Relaxed structures: V(110) on ZrO2(100) (polar orthorhombic hafnia structure)

The metal film is strained to fit the substrate, and the learned potential PET-MAD placed it. DFT then relaxed the substrate's upper half and the film's two nearest planes, with the rest of the film rigid.

The interface (48 O, 48 V and 24 Zr atoms), relaxed in r2SCAN+rVV10:
120
Lattice="0 5.0843 0 -15.184 0 0 0 0 28.7941" pbc="T T F"
O -15.154 1.287 5.5
O -10.093 1.287 5.5
O -5.031 1.287 5.5
O -12.684 4.002 5.714
O -7.622 4.002 5.714
O -2.561 4.002 5.714
Zr -13.97 2.564 6.45
Zr -8.908 2.564 6.45
Zr -3.847 2.564 6.45
Zr -11.346 0.098 6.616
Zr -6.284 0.098 6.616
Zr -1.223 0.098 6.616
O -12.431 1.661 7.29
O -7.37 1.661 7.29
O -2.308 1.661 7.29
O -15.071 3.856 7.591
O -10.01 3.856 7.591
O -4.948 3.856 7.591
O -15.068 1.322 8.09
O -10.007 1.322 8.09
O -4.946 1.322 8.09
O -12.39 4.3 8.458
O -7.329 4.3 8.458
O -2.267 4.3 8.458
Zr -11.341 2.582 9.055
Zr -6.279 2.582 9.055
Zr -1.218 2.582 9.055
Zr -14.02 0.035 9.337
Zr -8.959 0.035 9.337
Zr -3.897 0.035 9.337
O -13.007 1.831 9.902
O -7.946 1.831 9.902
O -2.885 1.831 9.902
O -10.316 3.813 10.425
O -5.255 3.813 10.425
O -0.193 3.813 10.425
O -10.316 1.271 10.615
O -5.255 1.271 10.615
O -0.193 1.271 10.615
O -7.906 4.314 11.102
O -12.994 4.364 11.104
O -2.876 4.35 11.096
Zr -14.013 2.543 11.672
Zr -8.991 2.572 11.687
Zr -3.876 2.55 11.68
Zr -1.196 0.009 11.987
Zr -11.352 0.063 12.017
Zr -6.227 5.06 11.976
O -2.303 1.725 12.655
O -12.454 1.765 12.704
O -7.471 1.57 12.762
O -14.996 3.831 13.001
O -4.865 3.83 13.008
O -9.926 3.929 12.983
O -15.055 1.282 13.243
O -4.936 1.3 13.276
O -10.047 1.425 13.299
O -7.218 4.184 13.699
O -12.338 4.325 13.708
O -2.2 4.296 13.704
Zr -8.727 0.228 14.325
Zr -1.079 2.619 14.298
Zr -6.203 2.554 14.354
Zr -11.328 2.741 14.398
Zr -13.995 0.031 14.55
Zr -3.798 0.078 14.515
O -2.624 1.792 15.482
O -12.502 1.215 15.599
O -8.063 1.862 15.571
O -4.936 3.733 15.642
O -10.148 4.389 15.57
O -0.545 4.205 15.679
V -1.617 0.5 16.854
V -14.113 1.458 16.934
V -4.152 2.141 16.852
V -9.231 3.09 16.876
V -11.708 4.769 16.86
V -9.206 0.568 16.956
V -6.738 1.319 16.988
V -1.678 3.043 16.979
V -6.581 3.946 16.963
V -11.709 2.241 17.113
V -14.358 3.884 17.057
V -4.164 4.709 17.198
V -12.968 0.488 19.036
V -10.402 1.341 19.026
V -2.862 1.311 18.999
V -7.93 2.207 19.031
V -0.321 2.187 19.023
V -5.414 3.02 19.031
V -2.822 3.848 19.037
V -10.442 3.89 19.01
V -7.911 4.73 19.021
V -0.333 4.758 19.037
V -5.413 0.502 19.072
V -12.979 3.051 19.071
V -9.175 0.48 21.087
V -1.583 0.48 21.087
V -14.236 1.327 21.087
V -6.644 1.327 21.087
V -11.706 2.174 21.087
V -4.114 2.174 21.087
V -9.175 3.022 21.087
V -1.583 3.022 21.087
V -14.236 3.869 21.087
V -6.644 3.869 21.087
V -11.706 4.717 21.087
V -4.114 4.717 21.087
V -12.971 0.48 23.191
V -5.379 0.48 23.191
V -10.44 1.327 23.191
V -2.848 1.327 23.191
V -7.91 2.174 23.191
V -0.318 2.174 23.191
V -12.971 3.022 23.191
V -5.379 3.022 23.191
V -10.44 3.869 23.191
V -2.848 3.869 23.191
V -7.91 4.716 23.191
V -0.318 4.716 23.191

The substrate's slab alone (48 O and 24 Zr atoms), relaxed in r2SCAN+rVV10:
72
Lattice="0 5.0843 0 -15.184 0 0 0 0 28.7941" pbc="T T F"
O -15.154 1.287 5.5
O -10.093 1.287 5.5
O -5.031 1.287 5.5
O -12.684 4.002 5.714
O -7.622 4.002 5.714
O -2.561 4.002 5.714
Zr -13.97 2.564 6.45
Zr -8.908 2.564 6.45
Zr -3.847 2.564 6.45
Zr -11.346 0.098 6.616
Zr -6.284 0.098 6.616
Zr -1.223 0.098 6.616
O -12.431 1.661 7.29
O -7.37 1.661 7.29
O -2.308 1.661 7.29
O -15.071 3.856 7.591
O -10.01 3.856 7.591
O -4.948 3.856 7.591
O -15.068 1.322 8.09
O -10.007 1.322 8.09
O -4.946 1.322 8.09
O -12.39 4.3 8.458
O -7.329 4.3 8.458
O -2.267 4.3 8.458
Zr -11.341 2.582 9.055
Zr -6.279 2.582 9.055
Zr -1.218 2.582 9.055
Zr -14.02 0.035 9.337
Zr -8.959 0.035 9.337
Zr -3.897 0.035 9.337
O -13.007 1.831 9.902
O -7.946 1.831 9.902
O -2.885 1.831 9.902
O -10.316 3.813 10.425
O -5.255 3.813 10.425
O -0.193 3.813 10.425
O -10.316 1.271 10.615
O -5.255 1.271 10.615
O -0.193 1.271 10.615
O -12.991 4.337 11.105
O -7.93 4.337 11.105
O -2.869 4.337 11.105
Zr -14.019 2.571 11.699
Zr -8.958 2.571 11.699
Zr -3.896 2.571 11.699
Zr -11.344 0.028 11.976
Zr -6.282 0.028 11.976
Zr -1.221 0.028 11.976
O -12.4 1.733 12.58
O -7.338 1.733 12.58
O -2.277 1.733 12.58
O -15.068 3.861 12.944
O -10.007 3.861 12.944
O -4.945 3.861 12.944
O -15.075 1.308 13.447
O -10.014 1.308 13.447
O -4.953 1.308 13.447
O -12.438 4.186 13.733
O -7.377 4.186 13.733
O -2.315 4.186 13.733
Zr -11.348 2.631 14.419
Zr -6.286 2.631 14.419
Zr -1.225 2.631 14.419
Zr -13.97 0.013 14.579
Zr -8.909 0.013 14.579
Zr -3.847 0.013 14.579
O -12.682 1.448 15.32
O -7.621 1.448 15.32
O -2.559 1.448 15.32
O -15.157 3.823 15.531
O -10.095 3.823 15.531
O -5.034 3.823 15.531

The strained film alone (48 V atoms), relaxed in r2SCAN+rVV10:
48
Lattice="0 5.0843 0 -15.184 0 0 0 0 28.7941" pbc="T T F"
V -8.993 0.319 17.771
V -1.401 0.319 17.771
V -14.054 1.166 17.771
V -6.462 1.166 17.771
V -11.524 2.014 17.771
V -3.932 2.014 17.771
V -8.993 2.861 17.771
V -1.401 2.861 17.771
V -14.054 3.708 17.771
V -6.462 3.708 17.771
V -11.524 4.556 17.771
V -3.932 4.556 17.771
V -12.79 0.319 19.709
V -5.198 0.319 19.709
V -10.259 1.167 19.709
V -2.667 1.167 19.709
V -7.728 2.014 19.709
V -0.136 2.014 19.709
V -12.79 2.862 19.709
V -5.198 2.862 19.709
V -10.259 3.709 19.709
V -2.667 3.709 19.709
V -7.728 4.556 19.709
V -0.136 4.556 19.709
V -8.994 0.32 21.764
V -1.402 0.32 21.764
V -14.055 1.168 21.764
V -6.463 1.168 21.764
V -11.524 2.015 21.764
V -3.933 2.015 21.764
V -8.994 2.862 21.764
V -1.402 2.862 21.764
V -14.055 3.71 21.764
V -6.463 3.71 21.764
V -11.524 4.557 21.764
V -3.933 4.557 21.764
V -12.79 0.32 23.869
V -5.198 0.32 23.869
V -10.259 1.168 23.869
V -2.667 1.168 23.869
V -7.728 2.015 23.869
V -0.136 2.015 23.869
V -12.79 2.862 23.869
V -5.198 2.862 23.869
V -10.259 3.71 23.869
V -2.667 3.71 23.869
V -7.728 4.557 23.869
V -0.136 4.557 23.869
